Relaxed structures: Fm-3m Ag(100) on I4/mmm Y2BiO2(001)

9 cells of Ag(100) on 5 of Y2BiO2(001), with [01-1] along [2-10]; the film is strained by −0.5% and −0.5% in the plane and +0.6% along its normal. The learned potential PET-MAD placed the film on the substrate, for up to three pairs of terminations. DFT then relaxed up to 6 Å on each side of the interface, with the rest of the substrate held and the rest of the film rigid, and the same atoms of each slab alone.

The interface (Ag54Bi10O20Y20), relaxed in r2SCAN+rVV10:
104
Lattice="3.8552 7.7103 0 -7.7103 3.8552 0 0 0 38.4" pbc="T T F"
Bi -3.863 3.854 7.137
Bi -0.008 3.854 7.137
Bi -3.863 7.71 7.137
Bi -0.008 7.71 7.137
Bi 3.848 7.71 7.137
Y -1.938 1.928 9.601
Y -5.793 5.783 9.601
Y -1.938 5.783 9.601
Y 1.917 5.783 9.601
Y -1.938 9.638 9.601
O -0.008 1.929 10.721
O -5.791 3.856 10.721
O -1.936 3.856 10.721
O 1.919 3.856 10.721
O -3.864 5.784 10.721
O -0.009 5.784 10.721
O -1.936 7.711 10.721
O 1.919 7.711 10.721
O -3.864 9.639 10.721
O -0.008 9.639 10.721
Y -3.866 3.858 11.808
Y -0.01 3.858 11.808
Y -3.866 7.713 11.808
Y -0.01 7.713 11.808
Y 3.845 7.713 11.808
Bi -1.928 1.928 14.018
Bi -5.783 5.783 14.018
Bi -1.928 5.783 14.018
Bi 1.928 5.783 14.018
Bi -1.928 9.638 14.018
Y -0.004 0.016 16.198
Y -3.853 3.86 16.188
Y 0.008 3.855 16.201
Y -3.849 7.726 16.2
Y -0.011 7.713 16.2
O -3.865 1.934 17.334
O -1.926 3.85 17.33
O -5.78 3.873 17.328
O 1.935 3.87 17.342
O -3.842 5.789 17.323
O 0.002 5.784 17.336
O 1.921 7.713 17.33
O -3.864 9.654 17.338
O 0.006 1.934 17.361
O -1.93 7.717 17.362
Y -1.941 1.92 18.372
Y -5.752 5.801 18.377
Y -1.919 5.766 18.378
Y 1.92 5.798 18.406
Y -1.943 9.667 18.37
Ag -4.016 3.994 20.859
Ag -0.126 5.318 20.994
Ag -5.312 7.806 20.992
Ag 1.21 7.849 20.974
Ag -3.943 10.362 20.972
Ag -1.402 2.808 21.118
Ag -6.655 5.22 21.115
Ag -2.773 6.605 21.09
Ag -1.334 9.068 21.151
Ag -0.8 0.756 23.104
Ag -3.32 2.086 23.093
Ag -5.903 3.329 23.081
Ag 0.509 3.374 23.105
Ag -2.091 4.671 23.09
Ag -4.664 5.894 23.078
Ag 1.809 5.913 23.063
Ag -0.744 7.179 23.108
Ag -3.364 8.488 23.101
Ag -1.418 2.718 25.142
Ag -3.995 3.992 25.143
Ag -6.569 5.267 25.138
Ag -0.132 5.276 25.147
Ag -2.716 6.565 25.142
Ag -5.276 7.842 25.142
Ag 1.154 7.843 25.147
Ag -1.41 9.125 25.137
Ag -3.986 10.412 25.143
Ag -0.778 0.777 27.217
Ag -3.348 2.062 27.217
Ag -5.918 3.347 27.217
Ag 0.507 3.347 27.217
Ag -2.063 4.632 27.217
Ag -4.633 5.917 27.217
Ag 1.793 5.917 27.217
Ag -0.778 7.202 27.217
Ag -3.348 8.487 27.217
Ag -1.423 2.704 29.277
Ag -3.993 3.989 29.277
Ag -6.563 5.274 29.277
Ag -0.137 5.274 29.277
Ag -2.708 6.559 29.277
Ag -5.278 7.844 29.277
Ag 1.148 7.844 29.277
Ag -1.423 9.129 29.277
Ag -3.993 10.414 29.277
Ag -0.78 0.778 31.298
Ag -3.35 2.063 31.298
Ag -5.921 3.348 31.298
Ag 0.505 3.348 31.298
Ag -2.065 4.633 31.298
Ag -4.635 5.918 31.298
Ag 1.79 5.918 31.298
Ag -0.78 7.203 31.298
Ag -3.35 8.488 31.298

The strained slab of Fm-3m Ag(100) alone (Ag54), relaxed in r2SCAN+rVV10:
54
Lattice="3.8552 7.7103 0 -7.7103 3.8552 0 0 0 24" pbc="T T F"
Ag -1.42 2.704 6.908
Ag -3.99 3.989 6.908
Ag -6.56 5.274 6.908
Ag -0.135 5.274 6.908
Ag -2.705 6.559 6.908
Ag -5.275 7.844 6.908
Ag 1.15 7.844 6.908
Ag -1.42 9.129 6.908
Ag -3.99 10.414 6.908
Ag -0.777 0.776 8.906
Ag -3.347 2.061 8.906
Ag -5.917 3.346 8.906
Ag 0.508 3.346 8.906
Ag -2.062 4.631 8.906
Ag -4.632 5.916 8.906
Ag 1.793 5.916 8.906
Ag -0.777 7.201 8.906
Ag -3.347 8.486 8.906
Ag -1.419 2.703 10.951
Ag -3.989 3.988 10.951
Ag -6.559 5.273 10.951
Ag -0.134 5.273 10.951
Ag -2.704 6.558 10.951
Ag -5.274 7.843 10.951
Ag 1.151 7.843 10.951
Ag -1.419 9.129 10.951
Ag -3.989 10.414 10.951
Ag -0.776 0.776 13.025
Ag -3.346 2.061 13.025
Ag -5.916 3.346 13.025
Ag 0.509 3.346 13.025
Ag -2.061 4.631 13.025
Ag -4.631 5.916 13.025
Ag 1.794 5.916 13.025
Ag -0.776 7.201 13.025
Ag -3.346 8.486 13.025
Ag -1.421 2.702 15.085
Ag -3.991 3.987 15.085
Ag -6.561 5.272 15.085
Ag -0.136 5.272 15.085
Ag -2.706 6.557 15.085
Ag -5.276 7.842 15.085
Ag 1.149 7.842 15.085
Ag -1.421 9.127 15.085
Ag -3.991 10.412 15.085
Ag -0.779 0.776 17.107
Ag -3.349 2.061 17.107
Ag -5.919 3.346 17.107
Ag 0.507 3.346 17.107
Ag -2.064 4.631 17.107
Ag -4.634 5.916 17.107
Ag 1.792 5.916 17.107
Ag -0.779 7.201 17.107
Ag -3.349 8.486 17.107

The interface (Ag54Bi10O20Y20), relaxed in r2SCAN+rVV10:
104
Lattice="3.8552 7.7103 0 -7.7103 3.8552 0 0 0 38.4" pbc="T T F"
Y -1.931 1.931 7.417
Y -5.786 5.787 7.417
Y -1.931 5.787 7.417
Y 1.924 5.787 7.417
Y -1.931 9.642 7.417
O -3.859 1.931 8.386
O -0.004 1.931 8.386
O -5.785 3.858 8.388
O -1.929 3.858 8.388
O 1.926 3.858 8.388
O -3.859 5.787 8.386
O -0.004 5.787 8.386
O -1.929 7.713 8.388
O 1.926 7.713 8.388
O -3.859 9.642 8.386
Y -3.86 3.856 9.613
Y -0.005 3.856 9.613
Y -3.86 7.712 9.613
Y -0.005 7.712 9.613
Y 3.85 7.712 9.613
Bi -1.928 1.928 11.675
Bi -5.783 5.783 11.675
Bi -1.928 5.783 11.675
Bi 1.928 5.783 11.675
Bi -1.928 9.638 11.675
Y -3.869 3.871 13.872
Y 0.014 3.854 13.873
Y -3.862 7.729 13.894
Y -0.001 7.717 13.867
Y -3.85 11.561 13.892
O -1.927 3.863 14.926
O -3.864 1.939 14.951
O 0.009 1.926 14.967
O -5.784 3.862 14.999
O 1.929 3.863 15.004
O -3.865 5.798 14.97
O 0.008 5.786 14.955
O -1.926 7.727 14.965
O 1.924 7.707 14.963
O -3.856 9.645 15.014
Y -1.937 1.938 16.045
Y -1.92 5.787 16.048
Y -5.784 5.788 16.101
Y 1.911 5.795 16.099
Y -1.912 9.643 16.096
Bi -0.185 3.721 18.3
Bi -3.659 3.991 18.295
Bi -0.007 7.731 18.284
Bi -3.658 7.684 18.422
Bi 3.652 7.771 18.409
Ag -1.26 1.995 20.701
Ag -2.707 5.773 20.705
Ag -3.903 9.669 20.721
Ag -6.393 4.508 20.794
Ag -5.283 7.126 20.771
Ag 1.272 7.146 20.789
Ag -1.37 8.331 20.768
Ag -3.896 3.147 20.916
Ag -0.071 4.628 20.913
Ag 0.603 2.608 22.824
Ag -1.981 3.888 22.837
Ag -4.565 5.171 22.826
Ag 1.888 5.217 22.827
Ag -0.731 6.478 22.836
Ag -3.291 7.729 22.784
Ag 3.186 7.755 22.793
Ag 0.624 9.006 22.837
Ag -1.989 10.262 22.828
Ag -1.318 1.961 24.863
Ag -3.908 3.24 24.871
Ag -6.48 4.518 24.866
Ag -0.052 4.535 24.87
Ag -2.644 5.816 24.863
Ag -5.191 7.113 24.866
Ag 1.235 7.11 24.874
Ag -1.34 8.374 24.874
Ag -3.906 9.669 24.864
Ag 0.59 2.603 26.92
Ag -1.98 3.888 26.92
Ag -4.55 5.173 26.92
Ag 1.875 5.173 26.92
Ag -0.695 6.458 26.92
Ag -3.265 7.743 26.92
Ag 3.16 7.743 26.92
Ag 0.59 9.028 26.92
Ag -1.98 10.313 26.92
Ag -1.34 1.959 28.98
Ag -3.91 3.244 28.98
Ag -6.48 4.529 28.98
Ag -0.055 4.529 28.98
Ag -2.625 5.814 28.98
Ag -5.195 7.099 28.98
Ag 1.23 7.099 28.98
Ag -1.34 8.384 28.98
Ag -3.91 9.669 28.98
Ag 0.587 2.603 31.001
Ag -1.983 3.888 31.001
Ag -4.553 5.173 31.001
Ag 1.872 5.173 31.001
Ag -0.698 6.458 31.001
Ag -3.268 7.743 31.001
Ag 3.157 7.743 31.001
Ag 0.587 9.028 31.001
Ag -1.983 10.313 31.001
